Relaxed structures from a DFT study of InMe3 adsorbed on bare Mo(110)

They can include metastable forms and reference structures, such as a clean host or a free molecule. Learned potentials proposed many of the starting structures, and made any amorphous part.

A slab (C3H9InMo64), relaxed in r2SCAN+rVV10 with the first 32 atoms held:
77
Lattice="10.8912 0 0 -3.6304 10.2683 0 0 0 28" pbc="T T F"
Mo 0.908 1.284 5
Mo 3.63 1.284 5
Mo 6.353 1.284 5
Mo 9.076 1.284 5
Mo 0 3.851 5
Mo 2.723 3.851 5
Mo 5.446 3.851 5
Mo 8.168 3.851 5
Mo -0.908 6.418 5
Mo 1.815 6.418 5
Mo 4.538 6.418 5
Mo 7.261 6.418 5
Mo -1.815 8.985 5
Mo 0.908 8.985 5
Mo 3.63 8.985 5
Mo 6.353 8.985 5
Mo 0 0 7.223
Mo 2.723 0 7.223
Mo 5.446 0 7.223
Mo 8.168 0 7.223
Mo -0.908 2.567 7.223
Mo 1.815 2.567 7.223
Mo 4.538 2.567 7.223
Mo 7.261 2.567 7.223
Mo -1.815 5.134 7.223
Mo 0.908 5.134 7.223
Mo 3.63 5.134 7.223
Mo 6.353 5.134 7.223
Mo -2.723 7.701 7.223
Mo 0 7.701 7.223
Mo 2.723 7.701 7.223
Mo 5.446 7.701 7.223
Mo 6.355 1.285 9.446
Mo -0.009 3.841 9.437
Mo 8.167 3.848 9.446
Mo 3.637 8.996 9.437
Mo 0.91 1.283 9.456
Mo 3.632 1.283 9.455
Mo 9.078 1.282 9.457
Mo 2.718 3.854 9.452
Mo 5.42 3.868 9.465
Mo -0.907 6.418 9.451
Mo 1.841 6.399 9.473
Mo 4.534 6.421 9.451
Mo 7.261 6.416 9.455
Mo -1.814 8.984 9.456
Mo 0.907 8.984 9.451
Mo 6.355 8.982 9.455
Mo 0.001 -0.001 11.591
Mo 5.44 0.001 11.579
Mo 8.165 0.002 11.579
Mo 1.8 2.55 11.576
Mo 4.531 2.55 11.562
Mo 7.263 2.565 11.578
Mo 9.98 2.569 11.58
Mo -1.818 5.139 11.579
Mo 0.891 5.103 11.582
Mo 6.366 5.146 11.562
Mo -2.711 7.701 11.594
Mo -0.009 7.708 11.595
Mo 2.747 7.727 11.581
Mo 5.456 7.72 11.576
Mo -0.904 10.256 11.594
Mo 3.63 5.133 11.834
H 4.627 4.413 13.574
C 3.78 5.016 14.037
In 1.684 6.517 14.022
H 0.416 4.137 14.727
H 3.232 4.301 14.653
H 4.277 5.763 14.659
H 3.558 8.455 14.73
C 0.487 5.115 15.203
C 2.639 8.101 15.197
H -0.516 5.524 15.323
H 1.947 8.937 15.297
H 0.967 5.019 16.178
H 2.861 7.683 16.181

A slab (C3H9InMo64), relaxed in r2SCAN+rVV10 with the first 32 atoms held:
77
Lattice="10.8912 0 0 -3.6304 10.2683 0 0 0 28" pbc="T T F"
Mo 0.908 1.284 5
Mo 3.63 1.284 5
Mo 6.353 1.284 5
Mo 9.076 1.284 5
Mo 0 3.851 5
Mo 2.723 3.851 5
Mo 5.446 3.851 5
Mo 8.168 3.851 5
Mo -0.908 6.418 5
Mo 1.815 6.418 5
Mo 4.538 6.418 5
Mo 7.261 6.418 5
Mo -1.815 8.985 5
Mo 0.908 8.985 5
Mo 3.63 8.985 5
Mo 6.353 8.985 5
Mo 0 0 7.223
Mo 2.723 0 7.223
Mo 5.446 0 7.223
Mo 8.168 0 7.223
Mo -0.908 2.567 7.223
Mo 1.815 2.567 7.223
Mo 4.538 2.567 7.223
Mo 7.261 2.567 7.223
Mo -1.815 5.134 7.223
Mo 0.908 5.134 7.223
Mo 3.63 5.134 7.223
Mo 6.353 5.134 7.223
Mo -2.723 7.701 7.223
Mo 0 7.701 7.223
Mo 2.723 7.701 7.223
Mo 5.446 7.701 7.223
Mo 0.906 1.268 9.438
Mo 6.353 1.281 9.442
Mo 8.167 3.842 9.429
Mo -0.908 6.421 9.441
Mo 7.248 6.422 9.447
Mo -1.817 8.995 9.447
Mo 0.911 8.992 9.428
Mo 6.372 8.986 9.447
Mo 3.623 1.286 9.459
Mo 9.078 1.281 9.459
Mo 0.014 3.843 9.46
Mo 2.717 3.851 9.462
Mo 5.438 3.852 9.47
Mo 1.835 6.404 9.479
Mo 4.544 6.42 9.45
Mo 3.639 8.978 9.462
Mo 2.715 0.015 11.592
Mo 8.161 0.011 11.571
Mo 4.609 2.538 11.585
Mo -0.904 2.57 11.584
Mo 1.847 2.584 11.613
Mo 7.276 2.568 11.592
Mo 6.391 5.095 11.587
Mo 9.072 5.093 11.57
Mo 0.039 7.726 11.573
Mo 2.692 7.726 11.622
Mo 5.453 7.652 11.62
Mo 8.139 7.694 11.631
Mo -3.622 10.26 11.584
Mo 1.819 10.259 11.576
Mo 3.636 5.133 11.703
Mo 0.856 5.164 11.674
C 2.087 4.133 13.357
C 3.994 6.984 13.367
H 1.893 3.083 13.708
H 4.924 7.513 13.713
H 3.03 4.389 13.87
H 1.295 4.736 13.862
H 4.061 6.012 13.88
In -1.157 6.616 13.875
H 3.167 7.538 13.867
C -0.949 6.381 16.011
H -1.313 5.397 16.303
H 0.1 6.479 16.29
H -1.53 7.149 16.522

A slab (C3H9InMo64), relaxed in r2SCAN+rVV10 with the first 32 atoms held:
77
Lattice="10.8912 0 0 -3.6304 10.2683 0 0 0 28" pbc="T T F"
Mo 0.908 1.284 5
Mo 3.63 1.284 5
Mo 6.353 1.284 5
Mo 9.076 1.284 5
Mo 0 3.851 5
Mo 2.723 3.851 5
Mo 5.446 3.851 5
Mo 8.168 3.851 5
Mo -0.908 6.418 5
Mo 1.815 6.418 5
Mo 4.538 6.418 5
Mo 7.261 6.418 5
Mo -1.815 8.985 5
Mo 0.908 8.985 5
Mo 3.63 8.985 5
Mo 6.353 8.985 5
Mo 0 0 7.223
Mo 2.723 0 7.223
Mo 5.446 0 7.223
Mo 8.168 0 7.223
Mo -0.908 2.567 7.223
Mo 1.815 2.567 7.223
Mo 4.538 2.567 7.223
Mo 7.261 2.567 7.223
Mo -1.815 5.134 7.223
Mo 0.908 5.134 7.223
Mo 3.63 5.134 7.223
Mo 6.353 5.134 7.223
Mo -2.723 7.701 7.223
Mo 0 7.701 7.223
Mo 2.723 7.701 7.223
Mo 5.446 7.701 7.223
Mo 0.911 1.289 9.445
Mo -0.019 3.853 9.439
Mo 2.721 3.868 9.44
Mo 8.189 3.85 9.45
Mo -1.815 8.98 9.444
Mo 3.622 8.997 9.447
Mo 6.348 8.969 9.43
Mo 3.649 1.281 9.454
Mo 6.353 1.284 9.457
Mo 9.069 1.289 9.456
Mo 5.458 3.843 9.459
Mo -0.909 6.413 9.463
Mo 1.813 6.42 9.459
Mo 4.527 6.417 9.458
Mo 7.262 6.41 9.455
Mo 0.905 8.979 9.45
Mo 2.7 0.004 11.633
Mo 7.26 2.525 11.623
Mo 1.848 2.59 11.557
Mo 4.504 2.583 11.624
Mo 9.964 2.558 11.635
Mo -1.795 5.126 11.592
Mo 3.667 5.116 11.61
Mo 6.34 5.15 11.578
Mo 0.912 5.167 11.63
Mo -2.71 7.7 11.607
Mo 2.691 7.704 11.629
Mo 5.464 7.698 11.571
Mo -0.055 7.759 11.574
Mo 4.595 10.224 11.586
Mo 7.237 10.246 11.58
Mo 1.842 10.267 11.627
C 5.742 1.699 13.336
C 2.441 5.995 13.335
H 5.687 0.656 13.739
H 6.705 2.099 13.74
H 1.481 5.599 13.748
H 2.499 7.041 13.73
In 0.902 1.265 13.87
H 4.952 2.252 13.888
H 3.23 5.444 13.886
C 0.984 1.37 16.025
H 2.016 1.503 16.346
H 0.59 0.446 16.448
H 0.384 2.212 16.37

The free adsorbate (C3H9In), relaxed in r2SCAN+rVV10:
13
C3H9In
In -0.012 0.005 -0.006
C 0.256 2.137 0.287
H 0.958 2.547 -0.439
H 0.67 2.314 1.282
H -0.689 2.675 0.214
C -1.945 -0.921 0.324
H -2.753 -0.192 0.286
H -1.955 -1.389 1.311
H -2.132 -1.703 -0.412
C 1.677 -1.212 -0.619
H 1.787 -1.151 -1.704
H 2.604 -0.851 -0.172
H 1.535 -2.259 -0.353

A slab (C3H9InMo64), relaxed in rev-vdW-DF2 with the first 32 atoms held:
77
Lattice="10.9054 0 0 -3.6351 10.2817 0 0 0 28.0364" pbc="T T F"
Mo 0.909 1.286 5.007
Mo 3.635 1.286 5.007
Mo 6.361 1.286 5.007
Mo 9.088 1.286 5.007
Mo 0 3.856 5.007
Mo 2.727 3.856 5.007
Mo 5.453 3.856 5.007
Mo 8.179 3.856 5.007
Mo -0.909 6.426 5.007
Mo 1.817 6.426 5.007
Mo 4.544 6.426 5.007
Mo 7.27 6.426 5.007
Mo -1.817 8.997 5.007
Mo 0.909 8.997 5.007
Mo 3.635 8.997 5.007
Mo 6.361 8.997 5.007
Mo 0 0 7.232
Mo 2.727 0 7.232
Mo 5.453 0 7.232
Mo 8.179 0 7.232
Mo -0.909 2.57 7.232
Mo 1.817 2.57 7.232
Mo 4.544 2.57 7.232
Mo 7.27 2.57 7.232
Mo -1.817 5.141 7.232
Mo 0.909 5.141 7.232
Mo 3.635 5.141 7.232
Mo 6.361 5.141 7.232
Mo -2.727 7.711 7.232
Mo 0 7.711 7.232
Mo 2.727 7.711 7.232
Mo 5.453 7.711 7.232
Mo -0.01 3.844 9.447
Mo 3.642 9.009 9.447
Mo 0.912 1.285 9.466
Mo 3.636 1.284 9.466
Mo 6.363 1.287 9.457
Mo 9.091 1.283 9.467
Mo 2.722 3.86 9.463
Mo 5.426 3.875 9.476
Mo 8.177 3.853 9.457
Mo -0.908 6.426 9.46
Mo 1.844 6.407 9.483
Mo 4.538 6.429 9.463
Mo 7.271 6.425 9.466
Mo -1.817 8.996 9.466
Mo 0.909 8.996 9.46
Mo 6.363 8.993 9.466
Mo 8.175 0.002 11.594
Mo 1.802 2.553 11.591
Mo 4.535 2.553 11.574
Mo 7.273 2.569 11.59
Mo 9.993 2.574 11.594
Mo -1.818 5.145 11.591
Mo 0.898 5.113 11.594
Mo 6.374 5.155 11.574
Mo -2.714 7.712 11.608
Mo -0.012 7.72 11.608
Mo 2.748 7.73 11.594
Mo 5.464 7.731 11.591
Mo -3.634 10.281 11.604
Mo -0.905 10.27 11.608
Mo 1.813 10.28 11.592
Mo 3.633 5.142 11.849
H 4.667 4.412 13.606
C 3.807 5.02 14.052
In 1.654 6.541 14.051
H 3.244 4.308 14.673
H 4.291 5.787 14.674
H 0.414 4.128 14.756
H 3.505 8.519 14.766
C 0.482 5.106 15.248
C 2.61 8.119 15.259
H -0.528 5.514 15.383
H 1.884 8.928 15.405
H 0.984 5.009 16.221
H 2.877 7.67 16.226

A slab (C3H9InMo64), relaxed in vdW-DF2 with the first 32 atoms held:
77
Lattice="11.1831 0 0 -3.7277 10.5435 0 0 0 28.7504" pbc="T T F"
Mo 0.932 1.318 5.134
Mo 3.727 1.318 5.134
Mo 6.523 1.318 5.134
Mo 9.319 1.318 5.134
Mo 0 3.954 5.134
Mo 2.796 3.954 5.134
Mo 5.592 3.954 5.134
Mo 8.387 3.954 5.134
Mo -0.932 6.59 5.134
Mo 1.864 6.59 5.134
Mo 4.66 6.59 5.134
Mo 7.456 6.59 5.134
Mo -1.864 9.226 5.134
Mo 0.932 9.226 5.134
Mo 3.727 9.226 5.134
Mo 6.523 9.226 5.134
Mo 0 0 7.417
Mo 2.796 0 7.417
Mo 5.592 0 7.417
Mo 8.387 0 7.417
Mo -0.932 2.636 7.417
Mo 1.864 2.636 7.417
Mo 4.66 2.636 7.417
Mo 7.456 2.636 7.417
Mo -1.864 5.272 7.417
Mo 0.932 5.272 7.417
Mo 3.727 5.272 7.417
Mo 6.523 5.272 7.417
Mo -2.796 7.907 7.417
Mo 0 7.907 7.417
Mo 2.796 7.907 7.417
Mo 5.592 7.907 7.417
Mo 0.921 1.313 9.703
Mo 3.722 1.325 9.715
Mo 6.526 1.321 9.699
Mo 9.321 1.316 9.712
Mo -0.003 3.938 9.696
Mo 8.385 3.95 9.705
Mo 2.797 3.953 9.723
Mo 5.581 3.957 9.72
Mo -0.939 6.59 9.701
Mo 1.87 6.589 9.719
Mo 4.655 6.601 9.709
Mo 7.453 6.59 9.708
Mo -1.863 9.226 9.709
Mo 0.936 9.233 9.697
Mo 3.738 9.233 9.693
Mo 6.528 9.224 9.714
Mo 0.001 0.008 11.899
Mo 5.573 0.004 11.877
Mo -0.899 2.648 11.891
Mo 4.689 2.607 11.935
Mo 7.448 2.641 11.889
Mo 1.866 2.677 11.934
Mo 0.878 5.317 11.921
Mo 6.531 5.274 11.887
Mo 9.315 5.278 11.891
Mo -0.019 7.922 11.908
Mo 2.812 7.877 11.92
Mo 5.583 7.893 11.905
Mo 8.381 7.911 11.904
Mo -0.928 10.522 11.885
Mo 4.651 10.538 11.88
Mo 3.712 5.261 11.969
C 3.514 3.369 13.802
H 2.526 3.01 14.157
H 3.596 4.405 14.184
H 4.259 2.786 14.368
In 1.6 6.808 14.453
H 0.335 4.339 15.206
H 3.039 9.144 15.247
C 0.782 5.152 15.773
C 2.591 8.328 15.809
H 1.608 4.783 16.383
H 0.03 5.617 16.412
H 3.351 7.803 16.389
H 1.812 8.707 16.472

A slab (C3H9InMo64), relaxed in rev-vdW-DF2 with the first 32 atoms held:
77
Lattice="10.9054 0 0 -3.6351 10.2817 0 0 0 28.0364" pbc="T T F"
Mo 0.909 1.286 5.007
Mo 3.635 1.286 5.007
Mo 6.361 1.286 5.007
Mo 9.088 1.286 5.007
Mo 0 3.856 5.007
Mo 2.727 3.856 5.007
Mo 5.453 3.856 5.007
Mo 8.179 3.856 5.007
Mo -0.909 6.426 5.007
Mo 1.817 6.426 5.007
Mo 4.544 6.426 5.007
Mo 7.27 6.426 5.007
Mo -1.817 8.997 5.007
Mo 0.909 8.997 5.007
Mo 3.635 8.997 5.007
Mo 6.361 8.997 5.007
Mo 0 0 7.232
Mo 2.727 0 7.232
Mo 5.453 0 7.232
Mo 8.179 0 7.232
Mo -0.909 2.57 7.232
Mo 1.817 2.57 7.232
Mo 4.544 2.57 7.232
Mo 7.27 2.57 7.232
Mo -1.817 5.141 7.232
Mo 0.909 5.141 7.232
Mo 3.635 5.141 7.232
Mo 6.361 5.141 7.232
Mo -2.727 7.711 7.232
Mo 0 7.711 7.232
Mo 2.727 7.711 7.232
Mo 5.453 7.711 7.232
Mo 6.356 8.98 9.438
Mo 0.911 1.29 9.456
Mo 3.655 1.282 9.466
Mo 6.361 1.286 9.466
Mo 9.081 1.291 9.467
Mo 5.466 3.847 9.471
Mo -0.019 3.858 9.451
Mo 2.724 3.874 9.45
Mo 8.2 3.854 9.462
Mo -0.91 6.421 9.473
Mo 1.815 6.428 9.469
Mo 4.533 6.426 9.471
Mo 7.272 6.419 9.466
Mo -1.818 8.992 9.454
Mo 0.907 8.992 9.462
Mo 3.625 9.009 9.458
Mo 2.705 0.001 11.643
Mo 5.482 0.002 11.642
Mo 7.269 2.527 11.638
Mo 1.845 2.593 11.57
Mo 4.506 2.589 11.636
Mo 9.978 2.563 11.649
Mo -1.797 5.133 11.608
Mo 3.676 5.121 11.625
Mo 0.915 5.178 11.642
Mo 6.353 5.154 11.591
Mo -2.716 7.709 11.62
Mo 2.691 7.712 11.644
Mo 5.47 7.71 11.585
Mo -0.056 7.769 11.588
Mo 4.599 10.236 11.596
Mo 7.25 10.262 11.595
C 5.74 1.711 13.354
C 2.452 5.996 13.351
H 2.507 7.05 13.749
H 5.686 0.661 13.759
H 6.712 2.116 13.757
H 1.481 5.594 13.76
In 0.894 1.26 13.907
H 4.946 2.269 13.91
H 3.245 5.441 13.909
C 1.017 1.39 16.076
H 1.702 2.204 16.347
H 1.395 0.44 16.473
H 0.02 1.595 16.484

A slab (C3H9InMo64), relaxed in vdW-DF2 with the first 32 atoms held:
77
Lattice="11.1831 0 0 -3.7277 10.5435 0 0 0 28.7504" pbc="T T F"
Mo 0.932 1.318 5.134
Mo 3.727 1.318 5.134
Mo 6.523 1.318 5.134
Mo 9.319 1.318 5.134
Mo 0 3.954 5.134
Mo 2.796 3.954 5.134
Mo 5.592 3.954 5.134
Mo 8.387 3.954 5.134
Mo -0.932 6.59 5.134
Mo 1.864 6.59 5.134
Mo 4.66 6.59 5.134
Mo 7.456 6.59 5.134
Mo -1.864 9.226 5.134
Mo 0.932 9.226 5.134
Mo 3.727 9.226 5.134
Mo 6.523 9.226 5.134
Mo 0 0 7.417
Mo 2.796 0 7.417
Mo 5.592 0 7.417
Mo 8.387 0 7.417
Mo -0.932 2.636 7.417
Mo 1.864 2.636 7.417
Mo 4.66 2.636 7.417
Mo 7.456 2.636 7.417
Mo -1.864 5.272 7.417
Mo 0.932 5.272 7.417
Mo 3.727 5.272 7.417
Mo 6.523 5.272 7.417
Mo -2.796 7.907 7.417
Mo 0 7.907 7.417
Mo 2.796 7.907 7.417
Mo 5.592 7.907 7.417
Mo 0.934 1.325 9.703
Mo 3.748 1.315 9.709
Mo 6.522 1.32 9.716
Mo 9.317 1.321 9.711
Mo 5.599 3.947 9.714
Mo 8.409 3.949 9.71
Mo -0.018 3.961 9.699
Mo 2.797 3.968 9.699
Mo -0.933 6.584 9.713
Mo 1.864 6.59 9.72
Mo 4.648 6.587 9.715
Mo 7.458 6.582 9.709
Mo -1.868 9.224 9.702
Mo 0.933 9.223 9.708
Mo 3.714 9.235 9.705
Mo 6.517 9.206 9.677
Mo 7.46 2.599 11.932
Mo 10.215 2.629 11.944
Mo 1.901 2.655 11.856
Mo 4.624 2.658 11.937
Mo -1.835 5.263 11.908
Mo 0.932 5.303 11.933
Mo 3.768 5.254 11.931
Mo 6.511 5.293 11.879
Mo -2.785 7.904 11.911
Mo 2.753 7.919 11.937
Mo 5.615 7.916 11.874
Mo -0.057 7.96 11.882
Mo -0.952 10.535 11.931
Mo 1.897 10.534 11.939
Mo 4.717 10.501 11.885
Mo 7.443 10.533 11.922
C 5.82 1.797 13.783
C 2.581 6.11 13.785
H 5.777 0.749 14.146
H 6.793 2.187 14.149
H 1.608 5.721 14.149
H 2.618 7.163 14.137
In 0.826 1.245 14.299
H 5.051 2.337 14.36
H 3.347 5.58 14.372
C 1.227 1.715 16.451
H 1.043 2.777 16.61
H 2.267 1.476 16.672
H 0.565 1.122 17.079
